Relaxed structures: P-43m Cu3VSe4(110) on P63/mmc WS2(0001)

2 cells of Cu3VSe4(110) on 10 of WS2(0001), with [001] along [1-100]; the film is strained by +0.9% and −1.1% in the plane and +0.0% along its normal. The learned potential PET-MAD placed the film on the substrate, for up to three pairs of terminations. DFT then relaxed up to 6 Å on each side of the interface, with the rest of the substrate held and the rest of the film rigid, and the same atoms of each slab alone.

The interface (36 Cu, 80 S, 48 Se, 12 V and 40 W atoms), relaxed in r2SCAN+rVV10:
216
Lattice="0 5.4861 0 -15.837 0 0 0 0 61.44" pbc="T T F"
S -14.252 0.913 6.944
S -11.085 0.913 6.944
S -7.917 0.913 6.944
S -4.75 0.913 6.944
S -1.582 0.913 6.944
S -12.668 3.656 6.944
S -9.501 3.656 6.944
S -6.334 3.656 6.944
S -3.166 3.656 6.944
S 0.001 3.656 6.944
W -12.67 1.827 8.505
W -9.503 1.827 8.505
W -6.335 1.827 8.505
W -3.168 1.827 8.505
W -0.001 1.827 8.505
W -14.254 4.57 8.505
W -11.086 4.57 8.505
W -7.919 4.57 8.505
W -4.752 4.57 8.505
W -1.584 4.57 8.505
S -14.253 0.914 10.068
S -11.086 0.914 10.068
S -7.918 0.914 10.068
S -4.751 0.914 10.068
S -1.584 0.914 10.068
S -12.669 3.657 10.068
S -9.502 3.657 10.068
S -6.335 3.657 10.068
S -3.167 3.657 10.068
S 0 3.657 10.068
S -12.67 1.829 13.12
S -9.502 1.829 13.12
S -6.335 1.829 13.12
S -3.167 1.829 13.12
S 0 1.829 13.12
S -14.253 4.572 13.12
S -11.086 4.572 13.12
S -7.918 4.572 13.12
S -4.751 4.572 13.12
S -1.584 4.572 13.12
W -14.253 0.914 14.682
W -11.086 0.914 14.682
W -7.918 0.914 14.682
W -4.751 0.914 14.682
W -1.584 0.914 14.682
W -12.67 3.657 14.682
W -9.502 3.657 14.682
W -6.335 3.657 14.682
W -3.167 3.657 14.682
W 0 3.657 14.682
S -12.67 1.829 16.244
S -9.502 1.829 16.244
S -6.335 1.829 16.244
S -3.167 1.829 16.244
S 0 1.829 16.244
S -14.253 4.572 16.244
S -11.086 4.572 16.244
S -7.918 4.572 16.244
S -4.751 4.572 16.244
S -1.584 4.572 16.244
S -14.253 0.914 19.33
S -11.086 0.914 19.33
S -7.918 0.914 19.33
S -4.751 0.914 19.33
S -1.584 0.914 19.33
S -12.67 3.657 19.33
S -9.502 3.657 19.33
S -6.335 3.657 19.33
S -3.167 3.657 19.33
S 0 3.657 19.33
W -12.67 1.829 20.892
W -9.502 1.829 20.892
W -6.335 1.829 20.892
W -3.167 1.829 20.892
W 0 1.829 20.892
W -14.253 4.572 20.892
W -11.086 4.572 20.892
W -7.918 4.572 20.892
W -4.751 4.572 20.892
W -1.584 4.572 20.892
S -14.253 0.914 22.454
S -11.086 0.914 22.454
S -7.918 0.914 22.454
S -4.751 0.914 22.454
S -1.584 0.914 22.454
S -12.67 3.657 22.454
S -9.502 3.657 22.454
S -6.335 3.657 22.454
S -3.167 3.657 22.454
S 0 3.657 22.454
S -12.655 0.019 25.496
S -9.469 0.014 25.498
S 0.001 0.011 25.545
S -14.24 2.762 25.503
S -11.069 2.764 25.49
S -7.866 2.76 25.529
S -1.589 2.763 25.549
S -6.296 0.013 25.592
S -3.17 0.007 25.585
S -4.732 2.771 25.59
W -9.487 1.853 27.048
W -12.65 1.847 27.06
W -6.315 1.845 27.136
W -3.153 1.838 27.134
W -15.806 1.859 27.079
W -14.215 4.584 27.071
W -11.07 4.593 27.052
W -7.915 4.585 27.099
W -1.571 4.583 27.129
W -4.736 4.582 27.175
S -15.77 0.033 28.649
S -12.637 0.021 28.632
S -9.517 0.046 28.605
S -7.927 2.748 28.642
S -14.215 2.762 28.642
S -11.069 2.765 28.622
S -6.376 0.012 28.746
S -3.136 0.019 28.711
S -4.733 2.743 28.723
S -1.54 2.737 28.655
Cu -15.725 0.077 30.844
Cu -7.116 0.011 30.912
Se -8.977 4.091 31.253
Se -1.627 4.119 31.403
Se -14.927 1.251 32.736
Se -6.817 1.302 32.871
Se -10.682 1.314 32.998
Cu -8.757 2.705 33.144
V -8.811 5.48 33.06
V -1.088 0 33.151
Se -2.916 1.364 33.208
Cu -0.964 2.709 33.177
Cu -6.808 0.044 34.938
Cu -14.74 0.058 34.89
Cu -10.779 0.019 34.981
Se -12.779 4.185 34.996
Se -8.776 4.174 35.016
Se -4.873 4.153 35.012
Se -0.855 4.156 35.073
Cu -2.88 5.426 35.088
V -12.8 0.038 36.929
V -4.881 0.038 36.929
Se -14.73 1.386 36.927
Se -10.875 1.381 36.928
Se -6.811 1.386 36.927
Se -2.956 1.381 36.928
Cu -12.804 2.783 36.928
Cu -4.886 2.783 36.928
Cu -14.774 0.032 38.888
Cu -10.817 0.03 38.889
Cu -6.856 0.032 38.888
Cu -2.898 0.03 38.889
Se -12.796 4.181 38.858
Se -8.835 4.183 38.92
Se -4.877 4.181 38.858
Se -0.916 4.183 38.92
Se -10.771 1.386 40.849
Se -2.852 1.386 40.849
V -8.841 0.038 40.851
V -0.922 0.038 40.851
Se -14.834 1.381 40.851
Se -6.916 1.381 40.851
Cu -8.845 2.783 40.851
Cu -0.926 2.783 40.851
Cu -14.776 0.03 42.811
Cu -10.815 0.032 42.811
Cu -6.858 0.03 42.811
Cu -2.896 0.032 42.811
Se -12.794 4.183 42.843
Se -8.836 4.181 42.781
Se -4.876 4.183 42.843
Se -0.918 4.181 42.781
V -12.8 0.038 44.773
V -4.881 0.038 44.773
Se -14.73 1.386 44.772
Se -10.875 1.381 44.773
Se -6.811 1.386 44.772
Se -2.956 1.381 44.773
Cu -12.804 2.783 44.773
Cu -4.886 2.783 44.773
Cu -14.774 0.032 46.733
Cu -10.817 0.03 46.733
Cu -6.856 0.032 46.733
Cu -2.898 0.03 46.733
Se -12.796 4.181 46.703
Se -4.877 4.181 46.703
Se -8.835 4.183 46.765
Se -0.916 4.183 46.765
V -8.841 0.038 48.695
V -0.922 0.038 48.695
Se -14.834 1.381 48.695
Se -10.771 1.386 48.694
Se -6.916 1.381 48.695
Se -2.852 1.386 48.694
Cu -8.845 2.783 48.695
Cu -0.926 2.783 48.695
Cu -10.829 0.011 50.645
Cu -2.91 0.011 50.645
Se -8.839 4.18 50.62
Se -0.921 4.18 50.62
Cu -14.794 0.065 50.674
Cu -6.876 0.065 50.674
Se -12.826 4.184 50.692
Se -4.908 4.184 50.692
V -12.829 0.055 52.607
V -4.91 0.055 52.607
Se -10.819 1.421 52.572
Se -2.9 1.421 52.572
Cu -12.802 2.789 52.636
Cu -4.883 2.789 52.636
Se -14.704 1.344 52.68
Se -6.785 1.344 52.68
Cu -10.809 5.187 54.09
Cu -2.89 5.187 54.09
Se -12.813 4.204 54.55
Se -4.894 4.204 54.55

The strained slab of P-43m Cu3VSe4(110) alone (36 Cu, 48 Se and 12 V atoms), relaxed in r2SCAN+rVV10:
96
Lattice="0 5.4861 0 -15.837 0 0 0 0 38.4" pbc="T T F"
Se -8.845 4.21 7.47
Se -0.928 4.21 7.469
Cu -14.839 5.368 7.796
Cu -6.918 5.368 7.798
Se -10.722 1.355 9.326
Se -2.804 1.355 9.326
V -8.843 0.056 9.416
V -0.925 0.055 9.415
Cu -8.827 2.801 9.387
Cu -0.909 2.8 9.387
Se -14.765 1.434 9.465
Se -6.846 1.435 9.466
Cu -10.815 0.087 11.334
Cu -2.896 0.086 11.335
Se -8.856 4.187 11.338
Se -0.937 4.187 11.338
Cu -14.789 0.021 11.385
Cu -6.87 0.021 11.386
Se -12.785 4.204 11.396
Se -4.866 4.204 11.396
V -12.786 0.063 13.319
V -4.868 0.063 13.319
Se -14.717 1.411 13.318
Se -10.862 1.406 13.319
Se -6.798 1.411 13.318
Se -2.943 1.406 13.319
Cu -12.791 2.808 13.319
Cu -4.872 2.808 13.319
Se -12.782 4.206 15.249
Se -4.864 4.206 15.249
Cu -14.761 0.057 15.279
Cu -10.804 0.055 15.28
Cu -6.842 0.057 15.279
Cu -2.885 0.055 15.28
Se -8.822 4.208 15.311
Se -0.903 4.208 15.311
V -8.827 0.063 17.241
V -0.909 0.063 17.241
Se -14.821 1.406 17.241
Se -10.758 1.411 17.24
Se -6.902 1.406 17.241
Se -2.839 1.411 17.24
Cu -8.831 2.808 17.241
Cu -0.913 2.808 17.241
Cu -14.763 0.055 19.202
Cu -10.801 0.057 19.201
Cu -6.844 0.055 19.202
Cu -2.883 0.057 19.201
Se -12.781 4.208 19.233
Se -8.823 4.206 19.171
Se -4.862 4.208 19.233
Se -0.905 4.206 19.171
V -12.786 0.063 21.164
V -4.868 0.063 21.164
Se -14.717 1.411 21.162
Se -10.862 1.406 21.163
Se -6.798 1.411 21.162
Se -2.943 1.406 21.163
Cu -12.791 2.808 21.163
Cu -4.872 2.808 21.163
Cu -14.761 0.057 23.123
Cu -10.804 0.055 23.124
Cu -6.842 0.057 23.123
Cu -2.885 0.055 23.124
Se -12.782 4.206 23.093
Se -4.864 4.206 23.093
Se -8.822 4.208 23.155
Se -0.903 4.208 23.155
V -8.827 0.063 25.086
V -0.909 0.063 25.086
Se -14.821 1.406 25.085
Se -10.758 1.411 25.084
Se -6.902 1.406 25.085
Se -2.839 1.411 25.084
Cu -8.831 2.808 25.085
Cu -0.913 2.808 25.085
Cu -10.815 0.036 27.036
Cu -2.897 0.036 27.036
Se -8.826 4.205 27.011
Se -0.907 4.205 27.011
Cu -14.781 0.09 27.065
Cu -6.862 0.09 27.065
Se -12.813 4.209 27.082
Se -4.895 4.209 27.082
V -12.815 0.081 28.997
V -4.897 0.081 28.997
Se -10.805 1.446 28.962
Se -2.887 1.446 28.962
Cu -12.788 2.815 29.027
Cu -4.87 2.815 29.027
Se -14.691 1.369 29.071
Se -6.772 1.369 29.071
Cu -10.795 5.212 30.48
Cu -2.877 5.212 30.48
Se -12.8 4.229 30.94
Se -4.881 4.229 30.94
